Relaxed structures: I4/mcm Ta2B(101) on R-3m Bi2Se3(0001)

5 cells of Ta2B(101) on 7 of Bi2Se3(0001), with [10-1] along [10-10]; the film is strained by +0.7% and −4.8% in the plane and +1.1% along its normal. The learned potential PET-MAD placed the film on the substrate, for up to three pairs of terminations. DFT then relaxed up to 6 Å on each side of the interface, with the rest of the substrate held and the rest of the film rigid, and the same atoms of each slab alone.

The interface (35 B, 42 Bi, 63 Se and 70 Ta atoms), relaxed in r2SCAN+rVV10:
210
Lattice="0 7.1838 0 -14.5165 -3.5919 0 0 0 53.76" pbc="T T F"
Se -14.508 -3.585 6.649
Se -12.434 0.007 6.649
Se -8.287 0.007 6.649
Se -4.139 0.007 6.649
Se -10.361 3.599 6.649
Se -6.213 3.599 6.649
Se -2.066 3.599 6.649
Bi -12.436 -2.388 8.188
Bi -14.51 1.204 8.188
Bi -10.363 1.204 8.188
Bi -6.215 1.204 8.188
Bi -2.067 1.204 8.188
Bi -8.289 4.795 8.188
Bi -4.141 4.795 8.188
Se -14.511 -1.194 10.124
Se -10.364 -1.194 10.124
Se -6.216 -1.194 10.124
Se -12.438 2.398 10.124
Se -8.29 2.398 10.124
Se -4.142 2.398 10.124
Se -2.069 5.99 10.124
Bi -12.443 0 12.043
Bi -8.295 0 12.043
Bi -4.148 0 12.043
Bi 0 0 12.043
Bi -10.369 3.592 12.043
Bi -6.221 3.592 12.043
Bi -2.074 3.592 12.043
Se -12.443 -2.395 13.602
Se -10.369 1.197 13.602
Se -6.221 1.197 13.602
Se -2.074 1.197 13.602
Se -8.295 4.789 13.602
Se -4.148 4.789 13.602
Se 0 4.789 13.602
Se -10.369 -1.197 16.349
Se -6.221 -1.197 16.349
Se -12.443 2.395 16.349
Se -8.295 2.395 16.349
Se -4.148 2.395 16.349
Se 0 2.395 16.349
Se -2.074 5.987 16.349
Bi -12.443 0 17.908
Bi -8.295 0 17.908
Bi -4.148 0 17.908
Bi 0 0 17.908
Bi -10.369 3.592 17.908
Bi -6.221 3.592 17.908
Bi -2.074 3.592 17.908
Se -12.443 -2.395 19.843
Se -10.369 1.197 19.843
Se -6.221 1.197 19.843
Se -2.074 1.197 19.843
Se -8.295 4.789 19.843
Se -4.148 4.789 19.843
Se 0 4.789 19.843
Bi -10.369 -1.197 21.778
Bi -6.221 -1.197 21.778
Bi -12.443 2.395 21.778
Bi -8.295 2.395 21.778
Bi -4.148 2.395 21.778
Bi 0 2.395 21.778
Bi -2.074 5.987 21.778
Se -12.443 0 23.337
Se -8.295 0 23.337
Se -4.148 0 23.337
Se 0 0 23.337
Se -10.369 3.592 23.337
Se -6.221 3.592 23.337
Se -2.074 3.592 23.337
Se -12.443 -2.395 26.084
Se -10.369 1.197 26.084
Se -6.221 1.197 26.084
Se -2.074 1.197 26.084
Se -8.295 4.789 26.084
Se -4.148 4.789 26.084
Se 0 4.789 26.084
Bi -10.369 -1.197 27.643
Bi -6.221 -1.197 27.643
Bi -12.443 2.395 27.643
Bi -8.295 2.395 27.643
Bi -4.148 2.395 27.643
Bi 0 2.395 27.643
Bi -2.074 5.987 27.643
Se -8.291 -0.079 29.427
Se -4.102 -0.043 29.514
Se -6.225 3.558 29.473
Se -10.311 3.589 29.622
Se -2.108 3.57 29.628
Se -12.505 0.04 29.669
Se -0.018 0.027 29.694
Bi -2.174 1.253 31.123
Bi -9.698 1.501 31.345
Bi -6.604 1.489 31.387
Bi -0.098 4.861 31.503
Bi -12.095 -2.094 31.571
Se -14.433 -1.358 32.84
Se -12.471 2.493 32.825
Bi -8.003 -1.018 33.014
Bi -5.754 4.104 33.251
Se -1.768 6.312 33.496
Se -8.912 3.018 33.748
Se -2.826 3.022 33.707
Se -11.232 -0.443 33.894
Se -4.954 0.229 34.44
Ta -0.977 1.638 35.223
Ta -6.968 1.658 35.168
Ta -3.707 5.17 35.175
Ta -9.652 -2.017 35.298
Ta -12.592 1.682 35.251
Ta -12.703 -1.303 35.847
Ta -6.867 -1.284 35.791
Ta -3.946 2.276 35.861
B -5.881 3.641 35.859
Ta -0.982 5.898 35.925
B -8.762 0.081 35.986
B -2.881 0.066 36.021
Ta -9.802 2.274 35.957
B -11.662 3.642 35.994
B -0.028 3.659 35.96
Ta -10.755 0.11 37.238
Ta -4.935 0.114 37.206
Ta -13.639 3.736 37.227
Ta -2.001 3.745 37.214
Ta -7.828 3.752 37.23
B -8.715 -1.17 37.342
B -5.856 2.391 37.283
B -11.658 2.407 37.409
B -0.034 2.411 37.355
B -2.928 6.001 37.359
Ta -7.707 0.891 37.829
Ta -1.907 0.897 37.847
Ta -10.62 4.485 37.842
Ta -4.801 4.465 37.777
Ta -13.522 0.872 37.853
Ta -6.825 -1.387 39.032
Ta -3.936 2.212 39.039
Ta -12.64 -1.383 39.063
Ta -9.736 2.214 39.051
Ta -1.017 5.805 39.059
B -5.817 0.718 39.449
B -11.63 0.727 39.469
B -0.018 0.724 39.48
B -8.731 4.317 39.471
B -2.924 4.322 39.455
Ta -9.682 -0.664 39.681
Ta -3.874 -0.671 39.678
Ta -12.591 2.926 39.694
Ta -6.784 2.925 39.662
Ta -0.978 2.927 39.672
Ta -13.578 0.743 40.946
Ta -7.771 0.743 40.946
Ta -1.964 0.743 40.946
Ta -10.674 4.334 40.946
Ta -4.868 4.334 40.946
B -11.642 -0.694 41.257
B -5.835 -0.694 41.257
B -8.739 2.898 41.257
B -2.932 2.898 41.257
B -0.029 6.49 41.257
Ta -13.579 -2.128 41.565
Ta -10.676 1.464 41.565
Ta -4.869 1.464 41.565
Ta -7.772 5.056 41.565
Ta -1.966 5.056 41.565
Ta -9.684 -0.716 42.838
Ta -3.878 -0.716 42.838
Ta -12.588 2.876 42.838
Ta -6.781 2.876 42.838
Ta -0.974 2.876 42.838
B -11.638 -2.071 43.004
B -8.735 1.52 43.004
B -2.928 1.52 43.004
B -5.832 5.112 43.004
B -0.025 5.112 43.004
Ta -12.645 0.015 43.461
Ta -6.839 0.015 43.461
Ta -1.032 0.015 43.461
Ta -9.742 3.606 43.461
Ta -3.935 3.606 43.461
Ta -13.504 -2.26 44.663
Ta -10.601 1.332 44.663
Ta -4.795 1.332 44.663
Ta -7.698 4.924 44.663
Ta -1.891 4.924 44.663
B -8.719 -0.191 45.136
B -2.912 -0.191 45.136
B -11.622 3.401 45.136
B -5.815 3.401 45.136
B -0.009 3.401 45.136
Ta -10.732 -1.512 45.314
Ta -13.635 2.08 45.314
Ta -7.828 2.08 45.314
Ta -2.022 2.08 45.314
Ta -4.925 5.672 45.314
Ta -12.677 -0.068 46.629
Ta -6.87 -0.068 46.629
Ta -1.064 -0.068 46.629
Ta -9.774 3.524 46.629
Ta -3.967 3.524 46.629
B -14.506 -1.46 46.654
B -8.699 -1.46 46.654
B -11.602 2.132 46.654
B -5.796 2.132 46.654
B -2.893 5.724 46.654
Ta -12.651 -2.971 47.119
Ta -9.747 0.621 47.119
Ta -3.941 0.621 47.119
Ta -6.844 4.213 47.119
Ta -1.037 4.213 47.119

The strained slab of I4/mcm Ta2B(101) alone (35 B and 70 Ta atoms), relaxed in r2SCAN+rVV10:
105
Lattice="0 7.1838 0 -14.5165 -3.5919 0 0 0 25.6" pbc="T T F"
Ta -9.706 -2.059 6.946
Ta -12.609 1.533 6.946
Ta -6.803 1.533 6.946
Ta -0.996 1.533 6.946
Ta -3.9 5.125 6.946
Ta -12.649 -1.314 7.434
Ta -6.842 -1.314 7.434
B -14.506 0.037 7.418
B -8.699 0.037 7.418
B -2.893 0.037 7.418
Ta -9.745 2.278 7.434
Ta -3.939 2.278 7.434
B -11.602 3.629 7.418
B -5.796 3.629 7.419
Ta -1.036 5.87 7.434
Ta -10.702 0.11 8.708
Ta -4.896 0.11 8.708
Ta -13.606 3.702 8.708
Ta -7.799 3.702 8.708
Ta -1.992 3.702 8.708
B -14.506 -1.207 8.934
B -8.7 -1.207 8.934
B -11.603 2.385 8.934
B -5.796 2.385 8.934
B -2.893 5.977 8.934
Ta -13.493 0.857 9.389
Ta -7.687 0.857 9.389
Ta -1.88 0.857 9.389
Ta -10.59 4.449 9.389
Ta -4.783 4.449 9.389
Ta -12.61 -1.403 10.585
Ta -6.804 -1.403 10.585
Ta -9.707 2.189 10.585
Ta -3.901 2.189 10.585
Ta -0.997 5.781 10.585
B -14.506 -2.873 10.982
B -11.603 0.719 10.982
B -5.796 0.719 10.982
B -8.7 4.311 10.982
B -2.893 4.311 10.982
Ta -9.671 -0.686 11.222
Ta -3.865 -0.686 11.222
Ta -12.575 2.906 11.222
Ta -6.768 2.906 11.222
Ta -0.962 2.906 11.222
Ta -13.553 0.717 12.488
Ta -7.746 0.717 12.488
Ta -1.939 0.717 12.488
Ta -10.649 4.309 12.488
Ta -4.843 4.309 12.488
B -11.617 -0.72 12.799
B -5.81 -0.72 12.799
B -8.714 2.872 12.799
B -2.907 2.872 12.799
B -0.004 6.464 12.799
Ta -13.554 -2.153 13.107
Ta -10.651 1.439 13.107
Ta -4.844 1.439 13.107
Ta -7.747 5.03 13.107
Ta -1.941 5.03 13.107
Ta -9.659 -0.741 14.38
Ta -3.853 -0.741 14.38
Ta -12.563 2.85 14.38
Ta -6.756 2.85 14.38
Ta -0.949 2.85 14.38
B -11.613 -2.097 14.545
B -8.71 1.495 14.545
B -2.903 1.495 14.545
B -5.807 5.087 14.545
B 0 5.087 14.545
Ta -12.62 -0.011 15.003
Ta -6.814 -0.011 15.003
Ta -1.007 -0.011 15.003
Ta -9.717 3.581 15.003
Ta -3.91 3.581 15.003
Ta -13.479 -2.286 16.205
Ta -10.576 1.306 16.205
Ta -4.77 1.306 16.205
Ta -7.673 4.898 16.205
Ta -1.866 4.898 16.205
B -14.5 -0.216 16.677
B -8.694 -0.216 16.677
B -2.887 -0.216 16.677
B -11.597 3.375 16.677
B -5.79 3.375 16.677
Ta -10.707 -1.537 16.856
Ta -13.61 2.055 16.856
Ta -7.803 2.055 16.856
Ta -1.997 2.055 16.856
Ta -4.9 5.646 16.856
B -14.481 -1.485 18.195
B -8.674 -1.485 18.195
Ta -12.652 -0.093 18.17
Ta -6.845 -0.093 18.17
Ta -1.039 -0.093 18.17
B -11.577 2.107 18.195
B -5.771 2.107 18.195
Ta -9.749 3.499 18.17
Ta -3.942 3.499 18.17
B -2.867 5.699 18.195
Ta -12.626 -2.997 18.661
Ta -9.722 0.595 18.661
Ta -3.916 0.595 18.661
Ta -6.819 4.187 18.661
Ta -1.012 4.187 18.661
